Relaxed structures from a DFT study of C substituting for Si at the Σ5 (310)[001] symmetric tilt grain boundary in fluorite NiSi2

They can include metastable forms and reference structures, such as a clean host or a free molecule. Learned potentials proposed many of the starting structures, and made any amorphous part.

A periodic cell (CNi56Si111), relaxed in r2SCAN with the first 26 atoms held:
168
Lattice="5.3861 8.5162 0 -5.3861 8.5162 0 0 0 24.5604" pbc="T T T"
Ni -2.555 5.174 0.981
Ni 2.831 5.174 0.981
Si -3.897 9 1.099
Si 1.489 9.001 1.099
Si -1.43 9.138 1.162
Si 3.956 9.138 1.162
Ni 0.074 2.162 1.95
Ni 0.074 10.678 1.95
Ni -0.148 6.167 22.592
Ni -0.148 14.683 22.592
Si -3.992 10.443 22.722
Si 1.394 10.443 22.722
Si -1.388 10.543 22.737
Si 3.998 10.544 22.737
Si -1.474 4.523 23.595
Si -1.474 13.039 23.595
Si 1.407 4.787 23.678
Ni -2.56 8.873 23.684
Ni 2.826 8.874 23.684
Si 1.407 13.303 23.678
Ni -4.142 7.049 24.383
Si -1.248 7.027 24.362
Ni 1.244 7.049 24.383
Si 4.138 7.027 24.362
Si 0.133 2.947 24.469
Si 0.133 11.463 24.469
Si -3.954 6.645 2.032
Si 1.438 6.653 2.029
Si -1.304 6.669 2.138
Si 4.083 6.665 2.142
Si -1.292 3.995 2.631
Si 1.466 4 2.641
Si -1.295 12.508 2.634
Si 1.466 12.517 2.637
Ni -2.614 8.317 3.021
Ni 2.782 8.319 3.024
Ni 0.084 5.729 3.639
Si -3.977 10.019 3.694
Si -1.252 10.027 3.715
Si 1.413 10.022 3.689
Si 4.141 10.027 3.722
Ni 0.078 14.236 3.655
Ni -2.618 11.726 4.513
Ni 2.772 11.732 4.501
Si -3.99 7.425 4.584
Si -1.247 7.438 4.622
Si 1.403 7.422 4.583
Si 4.143 7.443 4.633
Si -1.277 4.891 5.311
Si 1.428 4.888 5.313
Si -1.278 13.399 5.333
Si 1.425 13.392 5.328
Ni 0.098 0.632 5.447
Ni 0.095 9.143 5.426
Si -1.281 2.331 6.211
Si 1.458 2.328 6.23
Si -1.275 10.837 6.216
Si 1.449 10.845 6.21
Ni -2.637 6.563 6.256
Ni 2.755 6.566 6.266
Ni 0.073 4.049 6.985
Ni 0.074 12.536 7.008
Si -3.957 8.276 7.123
Si -1.276 8.274 7.094
Si 1.415 8.277 7.114
Si 4.112 8.277 7.118
Si -1.291 5.692 7.918
Si 1.405 5.705 7.928
Ni 2.79 9.962 7.924
Si -1.266 14.212 7.918
Si 1.395 14.214 7.915
Ni -2.566 9.954 7.951
Si -1.261 3.176 8.71
Si 1.471 3.19 8.657
Si 1.43 11.667 8.715
Ni 0.017 7.4 8.753
Si -1.222 11.672 8.764
Ni 0.04 15.915 8.77
Ni -2.644 4.821 9.57
Ni 2.799 4.833 9.574
Si -3.979 9.081 9.617
Si 1.377 9.096 9.588
Si -1.296 9.149 9.836
Si 4.085 9.149 9.812
Ni 0.191 2.407 10.261
Si 1.385 6.512 10.436
Si -1.401 6.588 10.427
Ni 0.193 10.883 10.412
Si -4.037 6.496 10.476
Si 4.018 6.615 10.482
Si 1.475 4.035 11.337
Ni 2.557 8.153 11.313
Si -1.398 3.78 11.366
Ni -2.826 8.105 11.419
Si -1.381 12.321 11.408
Si 1.468 12.581 11.407
Si -3.927 10.128 11.957
Ni -1.534 10.093 12.022
Si 1.657 10.117 12.018
Ni 4.036 10.106 11.983
Si -0.11 5.621 12.176
Si -0.145 14.174 12.291
C 0.251 0.951 13.283
Ni -2.812 11.934 13.302
Ni 2.704 11.87 13.338
Si 1.623 7.906 13.409
Si -1.559 8.076 13.374
Si -4.17 7.827 13.467
Ni -0.056 6.416 14.203
Si 4.083 10.192 14.261
Si -1.42 10.376 14.274
Si 1.318 10.322 14.363
Ni 0.056 14.619 14.408
Si -4.043 10.457 14.501
Si -1.399 4.528 14.942
Si 1.29 4.564 14.903
Si 1.408 12.909 14.989
Si -1.445 12.999 14.966
Ni -2.764 8.732 15.305
Ni 2.65 8.718 15.303
Si 4.002 7 15.913
Ni -0.065 11.232 15.934
Ni -0.075 2.857 15.978
Si -4.098 7.022 16.015
Si -1.396 7.022 15.954
Si 1.282 7.029 15.974
Ni -2.724 5.315 16.821
Ni 2.597 5.301 16.794
Si 4.014 9.619 16.838
Si -4.144 9.612 16.888
Si -1.384 9.584 16.877
Si 1.275 9.56 16.896
Si -1.408 3.642 17.642
Si 1.284 3.645 17.648
Si -1.423 12.141 17.57
Si 1.294 12.143 17.578
Ni -0.079 7.866 17.726
Ni -0.08 16.429 17.721
Si -1.431 6.187 18.517
Si 1.283 6.179 18.496
Ni -2.751 10.465 18.539
Ni 2.636 10.473 18.541
Si -1.444 14.724 18.455
Si 1.29 14.723 18.486
Ni -0.075 13.009 19.247
Ni -0.068 4.487 19.326
Si -4.111 8.762 19.396
Si -1.415 8.758 19.388
Si 1.281 8.764 19.379
Si 3.973 8.769 19.393
Si -1.397 2.816 20.202
Si 1.282 2.823 20.199
Ni -2.798 7.08 20.217
Ni 2.598 7.079 20.199
Si -1.39 11.341 20.189
Si 1.268 11.349 20.185
Si -1.443 5.36 20.982
Si 1.264 5.359 21.007
Ni -0.035 9.638 21.047
Si -1.43 13.876 20.953
Si 1.246 13.867 20.985
Ni -0.035 1.124 21.059
Ni -2.761 12.216 21.837
Ni 2.606 12.216 21.837
Si -1.413 7.945 21.879
Si 3.974 7.945 21.876
Si -4.076 7.908 22.087
Si 1.312 7.905 22.079

A periodic cell (CNi56Si111), relaxed in r2SCAN with the first 26 atoms held:
168
Lattice="5.3861 8.5162 0 -5.3861 8.5162 0 0 0 24.5604" pbc="T T T"
Ni -2.555 5.174 0.981
Ni 2.831 5.174 0.981
Si -3.897 9 1.099
Si 1.489 9.001 1.099
Si -1.43 9.138 1.162
Si 3.956 9.138 1.162
Ni 0.074 2.162 1.95
Ni 0.074 10.678 1.95
Ni -0.148 6.167 22.592
Ni -0.148 14.683 22.592
Si -3.992 10.443 22.722
Si 1.394 10.443 22.722
Si -1.388 10.543 22.737
Si 3.998 10.544 22.737
Si -1.474 4.523 23.595
Si -1.474 13.039 23.595
Si 1.407 4.787 23.678
Ni -2.56 8.873 23.684
Ni 2.826 8.874 23.684
Si 1.407 13.303 23.678
Ni -4.142 7.049 24.383
Si -1.248 7.027 24.362
Ni 1.244 7.049 24.383
Si 4.138 7.027 24.362
Si 0.133 2.947 24.469
Si 0.133 11.463 24.469
Si -3.958 6.642 2.033
Si 1.433 6.647 2.029
Si -1.304 6.666 2.139
Si 4.086 6.66 2.143
Si -1.298 3.987 2.636
Si 1.465 3.994 2.646
Si -1.299 12.501 2.638
Si 1.464 12.511 2.643
Ni -2.614 8.311 3.023
Ni 2.779 8.31 3.026
Ni 0.079 5.72 3.643
Si -3.983 10.008 3.698
Si -1.251 10.017 3.719
Si 1.404 10.008 3.695
Si 4.139 10.017 3.723
Ni 0.076 14.228 3.661
Ni -2.621 11.712 4.517
Ni 2.763 11.714 4.51
Si -3.989 7.413 4.59
Si -1.255 7.424 4.63
Si 1.399 7.41 4.588
Si 4.134 7.427 4.638
Si -1.283 4.874 5.314
Si 1.42 4.869 5.318
Si -1.285 13.385 5.337
Si 1.419 13.377 5.335
Ni 0.092 0.614 5.448
Ni 0.087 9.126 5.436
Si -1.293 2.306 6.218
Si 1.453 2.305 6.235
Si -1.288 10.814 6.227
Si 1.443 10.824 6.223
Ni -2.639 6.547 6.266
Ni 2.743 6.55 6.278
Ni 0.063 4.019 6.982
Ni 0.063 12.519 7.015
Si -3.971 8.255 7.137
Si -1.277 8.251 7.115
Si 1.399 8.252 7.127
Si 4.108 8.258 7.118
Si -1.29 5.669 7.923
Si 1.388 5.672 7.933
Ni 2.779 9.933 7.943
Si -1.281 14.183 7.922
Si 1.387 14.197 7.919
Ni -2.584 9.921 7.965
Si 1.436 3.144 8.673
Si -1.259 3.153 8.713
Si 1.419 11.646 8.715
Ni 0.013 7.373 8.788
Si -1.237 11.635 8.762
Ni 0.027 15.897 8.781
Ni -2.643 4.801 9.565
Ni 2.768 4.782 9.572
Si 1.398 9.038 9.623
Si -3.988 9.072 9.671
Si 4.07 9.122 9.791
Si -1.33 9.114 9.864
Ni 0.166 2.369 10.299
Si 4.012 6.535 10.447
Ni 0.178 10.828 10.401
Si -4.028 6.485 10.472
Si 1.367 6.461 10.464
Si -1.424 6.574 10.464
Si -1.416 3.744 11.367
Si 1.446 3.992 11.368
Ni 2.598 8.046 11.431
Si -1.413 12.266 11.397
Si 1.48 12.525 11.364
Ni -2.862 8.098 11.475
Ni 3.958 10.036 11.953
Si 1.609 10.081 12.002
Si -4.001 10.115 12.121
Ni -1.536 10.073 12.066
Si -0.147 5.576 12.207
Si -0.109 14.074 12.229
C 0.072 0.882 13.318
Ni 2.665 11.85 13.335
Ni -2.805 11.935 13.294
Si 1.389 7.951 13.421
Si 3.994 7.989 13.352
Si -1.537 8.094 13.401
Si -4.086 7.943 13.564
Ni -0.087 6.391 14.228
Si -1.491 10.394 14.326
Si 4.191 10.381 14.328
Ni -0.075 14.741 14.291
Si 1.255 10.343 14.352
Si -1.417 4.54 14.938
Si 1.296 4.5 14.918
Si 1.342 12.991 14.943
Si -1.479 12.982 14.971
Ni 2.688 8.737 15.215
Ni -2.728 8.689 15.318
Si 1.294 7.019 15.948
Ni -0.054 11.277 15.939
Ni -0.079 2.915 16.01
Si -4.136 7.048 15.987
Si -1.393 7.018 15.98
Si 3.996 7.026 15.966
Ni -2.773 5.338 16.8
Ni 2.634 5.34 16.806
Si -4.119 9.667 16.801
Si 4.031 9.659 16.812
Si -1.397 9.612 16.859
Si 1.298 9.584 16.859
Si -1.43 3.67 17.639
Si 1.308 3.661 17.622
Si -1.413 12.165 17.579
Si 1.291 12.157 17.585
Ni -0.049 7.892 17.701
Ni -0.094 16.447 17.702
Si -1.433 6.208 18.485
Si 1.298 6.198 18.494
Ni -2.73 10.495 18.544
Ni 2.64 10.475 18.528
Si -1.433 14.741 18.491
Si 1.273 14.746 18.486
Ni -0.069 4.513 19.305
Si -4.106 8.795 19.339
Ni -0.069 13.019 19.262
Si -1.4 8.779 19.375
Si 1.288 8.773 19.376
Si 3.975 8.775 19.389
Si -1.392 2.828 20.186
Si 1.282 2.838 20.187
Ni -2.792 7.1 20.192
Ni 2.599 7.086 20.213
Si -1.383 11.347 20.198
Si 1.273 11.351 20.181
Ni -0.028 1.13 21.044
Si -1.444 5.374 20.973
Si 1.261 5.363 21.003
Si -1.433 13.877 20.963
Si 1.257 13.882 20.984
Ni -0.027 9.64 21.051
Ni -2.766 12.219 21.84
Ni 2.613 12.219 21.829
Si -1.411 7.949 21.872
Si 3.98 7.954 21.876
Si -4.074 7.912 22.076
Si 1.313 7.907 22.083

A periodic cell (CNi56Si111), relaxed in r2SCAN with the first 26 atoms held:
168
Lattice="5.3861 8.5162 0 -5.3861 8.5162 0 0 0 24.5604" pbc="T T T"
Ni -2.555 5.174 0.981
Ni 2.831 5.174 0.981
Si -3.897 9 1.099
Si 1.489 9.001 1.099
Si -1.43 9.138 1.162
Si 3.956 9.138 1.162
Ni 0.074 2.162 1.95
Ni 0.074 10.678 1.95
Ni -0.148 6.167 22.592
Ni -0.148 14.683 22.592
Si -3.992 10.443 22.722
Si 1.394 10.443 22.722
Si -1.388 10.543 22.737
Si 3.998 10.544 22.737
Si -1.474 4.523 23.595
Si -1.474 13.039 23.595
Si 1.407 4.787 23.678
Ni -2.56 8.873 23.684
Ni 2.826 8.874 23.684
Si 1.407 13.303 23.678
Ni -4.142 7.049 24.383
Si -1.248 7.027 24.362
Ni 1.244 7.049 24.383
Si 4.138 7.027 24.362
Si 0.133 2.947 24.469
Si 0.133 11.463 24.469
Si -3.946 6.652 2.03
Si 1.44 6.65 2.032
Si -1.296 6.663 2.142
Si 4.086 6.668 2.139
Si -1.287 3.995 2.629
Si 1.471 4 2.641
Si -1.288 12.51 2.635
Si 1.469 12.518 2.636
Ni -2.601 8.317 3.025
Ni 2.78 8.319 3.022
Ni 0.088 14.245 3.643
Ni 0.093 5.723 3.654
Si -3.967 10.023 3.689
Si -1.243 10.026 3.722
Si 1.416 10.023 3.689
Si 4.143 10.026 3.717
Ni -2.609 11.73 4.513
Ni 2.779 11.734 4.495
Si -3.975 7.421 4.588
Si -1.231 7.443 4.628
Si 1.41 7.427 4.588
Si 4.148 7.442 4.624
Si -1.265 4.882 5.326
Si 1.442 4.887 5.332
Si -1.269 13.411 5.318
Si 1.442 13.403 5.313
Ni 0.105 0.627 5.431
Ni 0.106 9.15 5.439
Si -1.261 2.334 6.198
Si 1.458 2.325 6.223
Si -1.269 10.845 6.216
Si 1.468 10.85 6.213
Ni -2.609 6.562 6.263
Ni 2.77 6.576 6.268
Ni 0.085 4.029 7.005
Ni 0.089 12.562 6.983
Si -3.944 8.274 7.104
Si -1.259 8.278 7.113
Si 1.436 8.284 7.121
Si 4.141 8.277 7.121
Si -1.256 5.692 7.925
Si 1.406 5.712 7.92
Ni -2.584 9.956 7.937
Ni 2.83 9.973 7.914
Si -1.254 14.22 7.918
Si 1.435 14.205 7.928
Si 1.452 3.167 8.697
Si -1.244 11.697 8.703
Si 1.469 11.693 8.674
Si -1.213 3.153 8.758
Ni 0.048 7.407 8.777
Ni 0.09 15.909 8.765
Ni -2.58 4.81 9.584
Ni 2.769 4.843 9.552
Si -3.941 9.06 9.63
Si 1.431 9.096 9.595
Si -1.302 9.148 9.808
Si 4.133 9.157 9.774
Ni 0.178 10.893 10.274
Ni 0.21 2.347 10.367
Si 4.037 6.584 10.426
Si -3.957 6.494 10.476
Si 1.401 6.544 10.497
Si -1.334 6.568 10.46
Si 1.472 4.059 11.33
Ni 2.692 8.184 11.291
Si -1.416 12.323 11.346
Si 1.479 12.473 11.348
Si -1.378 3.787 11.453
Ni -2.723 8.085 11.476
Si 1.363 9.962 12.021
Si -3.782 10.112 11.99
Ni -1.438 10.16 11.963
Ni 3.979 10.082 12.066
Si -0.079 14.094 12.188
Si -0.055 5.653 12.271
C -0.003 9.426 13.294
Ni 2.479 11.781 13.313
Ni -2.797 11.923 13.319
Si -3.976 7.959 13.418
Si -1.218 7.956 13.411
Si 3.751 8.028 13.369
Ni -0.062 14.88 14.222
Si 3.951 10.334 14.31
Si -4.152 10.352 14.342
Si -1.389 10.431 14.303
Ni -0.187 6.113 14.39
Si 1.227 10.262 14.486
Si 1.263 13.013 14.923
Si -1.455 13.062 14.933
Si -1.548 4.395 14.98
Si 1.298 4.486 14.963
Ni -2.724 8.752 15.225
Ni 2.644 8.713 15.348
Si 1.252 7.004 15.908
Ni -0.076 2.733 15.962
Si -4.101 7.023 15.954
Si -1.437 7.011 15.983
Si 3.972 7.008 15.956
Ni -0.101 11.366 15.987
Ni -2.808 5.303 16.817
Ni 2.634 5.305 16.804
Si -1.399 9.627 16.843
Si -4.111 9.573 16.878
Si 1.237 9.591 16.895
Si 3.998 9.582 16.891
Si -1.436 3.635 17.588
Si 1.283 3.63 17.588
Si 1.257 12.156 17.646
Ni -0.112 7.911 17.708
Si -1.437 12.16 17.651
Ni -0.059 16.384 17.709
Si 1.273 6.215 18.448
Si -1.454 6.199 18.485
Ni -2.762 10.461 18.545
Ni 2.625 10.476 18.544
Si -1.438 14.705 18.491
Si 1.272 14.692 18.511
Ni -0.076 4.496 19.26
Ni -0.088 13.004 19.328
Si -4.109 8.758 19.384
Si -1.422 8.762 19.401
Si 1.259 8.764 19.382
Si 3.974 8.763 19.376
Si -1.395 2.826 20.192
Si 1.263 2.833 20.188
Ni -2.795 7.074 20.213
Ni 2.585 7.085 20.19
Si -1.409 11.329 20.203
Si 1.269 11.342 20.203
Ni -0.039 1.121 21.047
Si -1.433 5.357 20.965
Si 1.248 5.359 20.979
Si -1.452 13.884 20.98
Si 1.254 13.869 21.008
Ni -0.04 9.637 21.058
Ni -2.782 12.218 21.838
Ni 2.62 12.215 21.839
Si -1.416 7.943 21.88
Si 3.967 7.942 21.873
Si -4.077 7.906 22.082
Si 1.309 7.908 22.081

A periodic cell (CNi56Si111), relaxed in r2SCAN with the first 26 atoms held:
168
Lattice="5.3861 8.5162 0 -5.3861 8.5162 0 0 0 24.5604" pbc="T T T"
Ni -2.555 5.174 0.981
Ni 2.831 5.174 0.981
Si -3.897 9 1.099
Si 1.489 9.001 1.099
Si -1.43 9.138 1.162
Si 3.956 9.138 1.162
Ni 0.074 2.162 1.95
Ni 0.074 10.678 1.95
Ni -0.148 6.167 22.592
Ni -0.148 14.683 22.592
Si -3.992 10.443 22.722
Si 1.394 10.443 22.722
Si -1.388 10.543 22.737
Si 3.998 10.544 22.737
Si -1.474 4.523 23.595
Si -1.474 13.039 23.595
Si 1.407 4.787 23.678
Ni -2.56 8.873 23.684
Ni 2.826 8.874 23.684
Si 1.407 13.303 23.678
Ni -4.142 7.049 24.383
Si -1.248 7.027 24.362
Ni 1.244 7.049 24.383
Si 4.138 7.027 24.362
Si 0.133 2.947 24.469
Si 0.133 11.463 24.469
Si -3.944 6.644 2.035
Si 1.446 6.648 2.032
Si 4.104 6.648 2.144
Si -1.283 6.652 2.14
Si -1.285 3.985 2.637
Si 1.484 3.985 2.644
Si -1.284 12.499 2.637
Si 1.483 12.502 2.643
Ni -2.595 8.301 3.023
Ni 2.799 8.301 3.029
Ni 0.106 5.707 3.651
Si -3.961 10.003 3.696
Si -1.224 9.998 3.728
Si 1.425 10.003 3.691
Si 4.164 10 3.732
Ni 0.105 14.216 3.659
Ni -2.586 11.701 4.51
Ni 2.792 11.704 4.512
Si -3.953 7.397 4.601
Si -1.224 7.416 4.628
Si 1.439 7.388 4.597
Si 4.172 7.417 4.636
Si -1.243 4.855 5.323
Si 1.463 4.854 5.324
Si -1.237 13.36 5.338
Si 1.455 13.371 5.338
Ni 0.128 9.105 5.441
Ni 0.131 0.596 5.453
Si -1.253 2.289 6.22
Si -3.885 10.798 6.233
Si -1.244 10.804 6.224
Si 1.484 10.803 6.224
Ni -2.591 6.534 6.272
Ni 2.812 6.524 6.276
Ni 0.118 3.989 6.989
Ni 0.112 12.499 7.02
Si -1.22 8.224 7.128
Si 1.464 8.223 7.116
Si 4.17 8.233 7.136
Si -3.918 8.25 7.159
Si -1.225 5.647 7.916
Si 1.464 5.632 7.928
Ni -2.525 9.908 7.946
Ni 2.824 9.91 7.941
Si -1.221 14.165 7.944
Si 1.442 14.18 7.924
Si -1.213 3.124 8.71
Si 1.489 3.105 8.707
Si 1.47 11.634 8.716
Ni 0.114 7.324 8.774
Si -1.2 11.615 8.773
Ni 0.106 15.875 8.794
Ni -2.574 4.79 9.561
Ni 2.823 4.759 9.579
Si 1.462 9.014 9.615
Si -3.886 9.084 9.751
Si -1.228 9.062 9.821
Si 4.149 9.086 9.811
Ni 0.169 2.327 10.286
Si 4.062 6.524 10.446
Ni 0.183 10.814 10.388
Si 1.45 6.405 10.497
Si -3.917 6.52 10.475
Si -1.277 6.51 10.457
Si 1.528 12.548 11.328
Si -1.331 3.749 11.378
Si 1.519 3.809 11.382
Ni -2.603 8.066 11.441
Ni 2.658 8.038 11.45
Si -1.359 12.191 11.486
Si 1.739 10.146 11.899
Ni 4 10.06 11.994
Si -0.003 5.512 12.231
Si -0.062 14.084 12.204
Ni -0.436 9.634 12.516
C 0.014 0.901 13.272
Si -4.091 7.985 13.334
Si 1.218 7.977 13.332
Ni 2.626 11.886 13.327
Si 3.963 8.028 13.409
Ni -2.773 12.039 13.374
Si -1.535 7.943 13.458
Ni -0.108 6.297 14.276
Si -1.499 10.445 14.304
Si 1.107 10.406 14.26
Si 4.015 10.374 14.321
Si -4.135 10.466 14.27
Ni -0.06 14.809 14.257
Si 1.295 13.013 14.929
Si -1.476 4.522 14.954
Si 1.278 4.554 14.98
Si -1.46 13.063 14.982
Ni -2.817 8.775 15.24
Ni 2.545 8.771 15.182
Si 3.935 7.058 15.919
Ni -0.092 2.845 15.957
Si 1.237 7.05 15.959
Si -4.152 7.069 15.95
Si -1.459 7.063 15.951
Ni -0.101 11.335 15.966
Ni -2.8 5.362 16.782
Ni 2.603 5.373 16.817
Si -4.165 9.646 16.837
Si -1.438 9.644 16.826
Si 1.231 9.631 16.848
Si 3.932 9.646 16.81
Si -1.451 3.683 17.601
Si 1.265 3.68 17.609
Si -1.449 12.197 17.603
Si 1.264 12.186 17.596
Ni -0.117 7.928 17.677
Ni -0.136 16.458 17.664
Si -1.467 6.228 18.481
Si 1.252 6.239 18.488
Si 3.927 6.239 18.498
Ni -2.777 10.503 18.517
Ni 2.615 10.5 18.52
Si 1.243 14.76 18.465
Ni -0.096 4.527 19.281
Si -4.141 8.794 19.346
Ni -0.089 13.04 19.276
Si -1.438 8.795 19.371
Si 1.253 8.793 19.355
Si 3.949 8.795 19.379
Si -1.408 2.836 20.182
Si 1.255 2.851 20.183
Ni -2.822 7.109 20.189
Ni 2.57 7.112 20.205
Si -1.408 11.356 20.183
Si 1.256 11.367 20.182
Ni -0.044 1.136 21.043
Si -1.458 5.385 20.966
Si 1.247 5.37 20.991
Ni -0.047 9.652 21.041
Si -1.455 13.898 20.967
Si 1.248 13.885 20.988
Ni -2.778 12.223 21.831
Ni 2.608 12.223 21.831
Si -1.422 7.95 21.868
Si 3.969 7.954 21.873
Si -4.084 7.918 22.082
Si 1.301 7.918 22.084

A periodic cell (CNi56Si111), relaxed in r2SCAN with the first 26 atoms held:
168
Lattice="5.3861 8.5162 0 -5.3861 8.5162 0 0 0 24.5604" pbc="T T T"
Ni -2.555 5.174 0.981
Ni 2.831 5.174 0.981
Si -3.897 9 1.099
Si 1.489 9.001 1.099
Si -1.43 9.138 1.162
Si 3.956 9.138 1.162
Ni 0.074 2.162 1.95
Ni 0.074 10.678 1.95
Ni -0.148 6.167 22.592
Ni -0.148 14.683 22.592
Si -3.992 10.443 22.722
Si 1.394 10.443 22.722
Si -1.388 10.543 22.737
Si 3.998 10.544 22.737
Si -1.474 4.523 23.595
Si -1.474 13.039 23.595
Si 1.407 4.787 23.678
Ni -2.56 8.873 23.684
Ni 2.826 8.874 23.684
Si 1.407 13.303 23.678
Ni -4.142 7.049 24.383
Si -1.248 7.027 24.362
Ni 1.244 7.049 24.383
Si 4.138 7.027 24.362
Si 0.133 2.947 24.469
Si 0.133 11.463 24.469
Si -3.951 6.649 2.037
Si 1.436 6.65 2.038
Si -1.3 6.665 2.149
Si 4.09 6.664 2.147
Si -1.289 3.998 2.641
Si 1.465 4.004 2.649
Si -1.294 12.513 2.645
Si 1.471 12.518 2.651
Ni -2.609 8.32 3.034
Ni 2.787 8.32 3.03
Ni 0.085 5.729 3.67
Si -3.977 10.023 3.712
Si -1.25 10.035 3.728
Si 1.419 10.028 3.698
Si 4.147 10.027 3.74
Ni 0.087 14.241 3.667
Ni -2.623 11.74 4.525
Ni 2.783 11.738 4.521
Si -3.981 7.427 4.607
Si -1.242 7.447 4.646
Si 1.41 7.43 4.599
Si 4.148 7.448 4.647
Si -1.275 13.41 5.348
Si 1.437 13.405 5.347
Si -1.27 4.895 5.356
Si 1.429 4.896 5.357
Ni 0.105 9.158 5.442
Ni 0.103 0.63 5.483
Si -1.269 2.344 6.242
Si -1.272 10.853 6.227
Si 1.462 10.857 6.238
Si 1.456 2.345 6.252
Ni -2.627 6.576 6.296
Ni 2.766 6.585 6.288
Ni 0.08 12.556 7.022
Ni 0.075 4.057 7.059
Si -1.257 8.288 7.122
Si 1.431 8.297 7.133
Si -3.959 8.273 7.169
Si 4.125 8.279 7.17
Si -1.26 14.226 7.947
Si -1.29 5.714 7.975
Si 1.429 5.718 7.96
Ni -2.565 9.972 7.954
Ni 2.807 9.985 7.958
Si 1.399 14.229 7.961
Si 1.47 3.182 8.731
Si 1.442 11.699 8.734
Si -1.257 3.193 8.792
Ni 0.052 7.429 8.793
Si -1.214 11.684 8.777
Ni 0.039 15.905 8.861
Ni 2.822 4.838 9.61
Ni -2.669 4.855 9.643
Si -3.962 9.102 9.62
Si 1.438 9.104 9.639
Si -1.284 9.176 9.839
Si 4.106 9.151 9.821
Ni 0.193 2.369 10.369
Si -1.38 6.614 10.45
Ni 0.204 10.913 10.414
Si 1.411 6.513 10.463
Si -4.083 6.487 10.588
Si -1.27 15 10.613
Si 1.506 4.051 11.343
Si -1.421 3.791 11.396
Ni -2.814 8.13 11.412
Ni 2.659 8.089 11.412
Si -1.277 12.451 11.455
Si 1.347 12.665 11.473
C -0.063 14.042 11.891
Si -3.866 10.125 12.028
Ni -1.416 10.106 12.045
Si 1.544 10.097 12.025
Ni 3.961 10.098 12.038
Si -0.109 5.6 12.192
Si 3.955 8.081 13.341
Ni -2.755 11.948 13.271
Ni 2.567 11.922 13.288
Si -3.984 7.944 13.386
Si 1.423 7.953 13.412
Si -1.465 8.095 13.361
Ni -0.056 14.79 13.937
Ni -0.062 6.393 14.225
Si -1.43 10.382 14.3
Si 3.975 10.398 14.29
Si -4.095 10.397 14.37
Si 1.297 10.351 14.385
Si -1.444 4.541 14.919
Si 1.306 4.553 14.902
Si -1.425 13.042 14.871
Si 1.282 13.04 14.863
Ni -2.811 8.716 15.262
Ni 2.651 8.713 15.268
Si -4.166 6.958 15.844
Si 4.02 6.96 15.807
Ni -0.066 2.822 15.911
Si -1.423 7.032 15.947
Ni -0.072 11.298 15.916
Si 1.273 7.025 15.977
Ni -2.795 5.314 16.745
Ni 2.649 5.316 16.746
Si -1.418 9.607 16.838
Si 3.996 9.631 16.839
Si -4.14 9.61 16.877
Si 1.269 9.591 16.879
Si 1.295 3.649 17.578
Si -1.433 3.653 17.573
Si 1.277 12.149 17.586
Si -1.419 12.152 17.584
Ni -0.093 16.382 17.614
Ni -0.093 7.9 17.689
Si -1.465 6.205 18.461
Si 1.297 6.207 18.456
Ni -2.757 10.476 18.53
Ni 2.639 10.477 18.529
Si -1.445 14.716 18.465
Si 1.278 14.718 18.458
Ni -0.075 4.51 19.242
Si -4.124 8.752 19.335
Si 3.977 8.751 19.345
Ni -0.075 13.011 19.265
Si -1.415 8.769 19.381
Si 1.268 8.77 19.372
Si -1.393 2.831 20.181
Si 1.269 2.84 20.177
Ni -2.803 7.084 20.19
Ni 2.589 7.085 20.19
Si -1.401 11.341 20.186
Si 1.277 11.349 20.182
Ni -0.037 1.118 21.023
Si -1.435 5.366 20.953
Si 1.248 5.359 20.98
Ni -0.036 9.645 21.048
Si -1.437 13.881 20.956
Si 1.251 13.873 20.983
Ni -2.776 12.222 21.832
Ni 2.62 12.221 21.832
Si -1.419 7.945 21.868
Si 3.97 7.947 21.867
Si -4.075 7.908 22.078
Si 1.314 7.907 22.077
